Relaxed point defects in SrZnSO (P63mc)

Each is one defect in a periodic cell, named by the atoms that it adds and removes. Nearby atoms may have rearranged, and its site needn't be the most stable one. Unless it was free, the lattice is the bulk crystal's, which may come from another functional.

Zn in place of one S atom (O14S13Sr14Zn15, charge -1, atomic moments summing to 0.5 μB), loosely relaxed in r2SCAN+rVV10:
56
Lattice="9.7471 -3.3765 0 7.7977 6.753 0 0 0 11.4952" pbc="T T T"
Zn 9.745 -3.361 0
Zn 5.847 3.376 -0.001
S 5.855 1.116 0.839
S 13.633 1.112 0.832
S 7.794 4.503 0.846
S 11.7 4.502 0.839
S 7.797 -2.247 0.864
S 1.951 1.117 0.863
S 9.75 1.126 0.854
Sr 5.865 -1.102 3.122
Sr 9.753 -1.145 3.13
Sr 3.875 2.24 3.109
Sr 7.794 2.245 3.09
Sr 11.714 2.246 3.084
Sr 15.596 2.242 3.122
Sr 9.738 5.606 3.121
O 9.757 3.339 3.846
O 5.831 3.352 3.837
O 13.65 3.398 3.847
O 3.889 -0.011 3.855
O 7.812 0.019 3.898
O 11.7 0.016 3.899
O 7.797 6.709 3.907
Zn 9.782 3.339 5.742
Zn 5.789 3.363 5.736
Zn 13.68 3.436 5.745
Zn 3.871 -0.026 5.753
Zn 7.854 0.13 5.817
Zn 11.662 0.101 5.816
Zn 9.748 -3.366 5.855
Zn 9.744 -1.135 6.494
S 5.832 -1.079 6.565
S 3.91 2.222 6.57
S 15.504 2.168 6.57
S 7.756 2.382 6.586
S 11.77 2.353 6.595
S 9.807 5.52 6.58
Sr 7.788 -2.266 8.731
Sr 1.951 1.1 8.732
Sr 5.866 1.123 8.798
Sr 13.623 1.1 8.81
Sr 9.744 1.162 8.751
Sr 7.785 4.535 8.803
Sr 11.712 4.508 8.826
O 9.742 -3.346 9.615
O 3.897 0.02 9.6
O 7.826 -0.015 9.595
O 11.653 -0.029 9.594
O 5.849 3.375 9.609
O 9.737 3.393 9.602
O 13.668 3.363 9.604
Zn 3.897 0.007 11.487
Zn 7.82 -0.001 11.48
Zn 11.675 -0.021 11.479
Zn 9.741 3.378 11.488
Zn 13.66 3.379 11.49

Zn in place of one S atom (O14S13Sr14Zn15, charge -3, atomic moments summing to 0.4 μB), relaxed in r2SCAN+rVV10:
56
Lattice="9.7471 -3.3765 0 7.7977 6.753 0 0 0 11.4952" pbc="T T T"
Zn 9.748 -3.36 0.012
Zn 7.822 -0.004 0.022
Zn 11.684 -0.013 0.017
S 5.837 1.134 0.832
S 13.656 1.134 0.834
S 7.799 4.483 0.831
S 11.694 4.503 0.801
S 7.802 -2.249 0.886
S 1.941 1.124 0.888
S 9.756 1.117 0.893
Sr 5.823 -1.093 3.093
Sr 3.911 2.237 3.109
Sr 7.807 2.257 3.114
Sr 11.739 2.255 3.105
Sr 15.58 2.251 3.106
Sr 9.729 5.589 3.088
Sr 9.751 -1.125 3.383
O 3.847 -0.015 3.84
O 7.696 0.056 3.841
O 11.805 0.052 3.831
O 9.781 3.343 3.843
O 5.853 3.378 3.815
O 13.662 3.426 3.839
O 7.794 6.637 3.828
Zn 3.811 -0.027 5.749
Zn 5.86 3.382 5.725
Zn 9.73 -3.267 5.788
Zn 7.885 -0.056 5.808
Zn 11.63 -0.085 5.797
Zn 9.802 3.336 5.753
Zn 13.657 3.458 5.75
S 5.725 -1.09 6.568
Zn 9.753 -1.118 6.62
S 4.037 2.196 6.552
S 15.484 2.183 6.555
S 11.781 2.336 6.558
S 7.792 2.384 6.552
S 9.758 5.527 6.571
Sr 7.822 -2.233 8.684
Sr 1.928 1.142 8.684
Sr 5.88 1.117 8.74
Sr 9.749 1.095 8.679
Sr 13.626 1.106 8.735
Sr 7.789 4.526 8.745
Sr 11.696 4.503 8.766
O 3.91 0.016 9.586
O 7.797 0.007 9.645
O 11.706 0.003 9.64
O 5.845 3.375 9.587
O 9.731 3.373 9.585
O 13.653 3.361 9.585
O 7.798 6.743 9.634
Zn 3.871 0.037 11.466
Zn 9.743 3.337 11.465
Zn 5.844 3.385 11.47
Zn 13.674 3.395 11.465
